Relaxed structures: P42/mnm CrO2(100) on Fm-3m InTe(100)

3 cells of CrO2(100) on 2 of InTe(100), with [010] along [011]; the film is strained by +0.2% and −0.5% in the plane and +0.2% along its normal. The learned potential PET-MAD placed the film on the substrate, for up to three pairs of terminations. DFT then relaxed up to 6 Å on each side of the interface, with the rest of the substrate held and the rest of the film rigid, and the same atoms of each slab alone.

The interface (18 Cr, 8 In, 36 O and 8 Te atoms), relaxed in r2SCAN+rVV10:
70
Lattice="4.3823 0 0 0 8.7645 0 0 0 38.4" pbc="T T F"
Te 4.38 4.377 6.999
Te 4.38 8.76 6.999
In 2.188 2.183 7.284
In 2.188 6.565 7.284
In 0.001 4.377 10.112
In 0.001 8.759 10.112
Te 2.191 2.188 10.296
Te 2.191 6.57 10.296
Te 0.026 4.381 13.333
Te 0.023 8.763 13.302
In 2.221 2.178 13.712
In 2.221 6.585 13.712
Te 2.174 2.235 16.611
Te 2.174 6.536 16.61
In 4.302 4.387 16.855
In 4.251 0.008 17.277
O 0.103 4.388 18.935
O 0.169 1.3 19.017
O 0.162 7.476 19.017
Cr 0.74 5.865 20.047
Cr 0.739 2.912 20.051
Cr 0.699 0.005 20.244
O 1.71 1.43 20.831
O 1.693 4.388 20.762
O 1.71 7.348 20.829
O 3.839 2.908 21.324
O 3.841 5.869 21.321
O 3.866 0.004 21.41
Cr 2.976 4.389 22.209
Cr 2.965 1.487 22.3
Cr 2.964 7.288 22.301
O 2.087 0.004 23.101
O 2.084 2.946 23.066
O 2.084 5.831 23.068
O 4.287 1.476 23.593
O 4.284 4.389 23.566
O 4.284 7.299 23.597
Cr 0.773 0.006 24.467
Cr 0.766 2.934 24.452
Cr 0.764 5.842 24.453
O 1.64 1.466 25.308
O 1.64 4.388 25.308
O 1.64 7.31 25.308
O 3.831 0.006 25.773
O 3.831 2.927 25.773
O 3.831 5.849 25.773
Cr 2.966 1.466 26.644
Cr 2.966 4.388 26.644
Cr 2.966 7.31 26.644
O 2.101 0.006 27.515
O 2.101 2.927 27.515
O 2.101 5.849 27.515
O 4.292 1.466 27.979
O 4.292 4.388 27.979
O 4.292 7.31 27.979
Cr 0.775 0.006 28.85
Cr 0.775 2.927 28.85
Cr 0.775 5.849 28.85
O 1.64 1.466 29.721
O 1.64 4.388 29.721
O 1.64 7.31 29.721
O 3.831 0.006 30.186
O 3.831 2.927 30.186
O 3.831 5.849 30.186
Cr 2.966 1.466 31.057
Cr 2.966 4.388 31.057
Cr 2.966 7.31 31.057
O 2.101 0.006 31.928
O 2.101 2.927 31.928
O 2.101 5.849 31.928

The strained slab of P42/mnm CrO2(100) alone (18 Cr and 36 O atoms), relaxed in r2SCAN+rVV10:
54
Lattice="4.3823 0 0 0 8.7645 0 0 0 25.92" pbc="T T F"
O 0.326 1.475 6.573
O 0.326 4.397 6.573
O 0.326 7.318 6.573
Cr 0.861 0.015 7.498
Cr 0.861 2.936 7.498
Cr 0.861 5.858 7.498
O 1.962 1.471 8.211
O 1.962 4.392 8.211
O 1.962 7.314 8.211
O 4.075 0.014 8.816
O 4.075 2.935 8.816
O 4.075 5.857 8.816
Cr 3.136 1.474 9.675
Cr 3.136 4.396 9.675
Cr 3.136 7.317 9.675
O 2.253 0.013 10.484
O 2.253 2.935 10.484
O 2.253 5.856 10.484
O 0.07 1.474 11.011
O 0.07 4.396 11.011
O 0.07 7.317 11.011
Cr 0.936 0.015 11.874
Cr 0.936 2.937 11.874
Cr 0.936 5.859 11.874
O 1.812 1.474 12.728
O 1.812 4.396 12.728
O 1.812 7.317 12.728
O 4.003 0.013 13.192
O 4.003 2.935 13.192
O 4.003 5.856 13.192
Cr 3.138 1.474 14.063
Cr 3.138 4.396 14.063
Cr 3.138 7.317 14.063
O 2.273 0.013 14.934
O 2.273 2.935 14.934
O 2.273 5.856 14.934
O 0.082 1.474 15.399
O 0.082 4.396 15.399
O 0.082 7.317 15.399
Cr 0.947 0.013 16.27
Cr 0.947 2.935 16.27
Cr 0.947 5.856 16.27
O 1.812 1.474 17.141
O 1.812 4.396 17.141
O 1.812 7.317 17.141
O 4.003 0.013 17.606
O 4.003 2.935 17.606
O 4.003 5.856 17.606
Cr 3.138 1.474 18.477
Cr 3.138 4.396 18.477
Cr 3.138 7.317 18.477
O 2.273 0.013 19.348
O 2.273 2.935 19.348
O 2.273 5.856 19.348
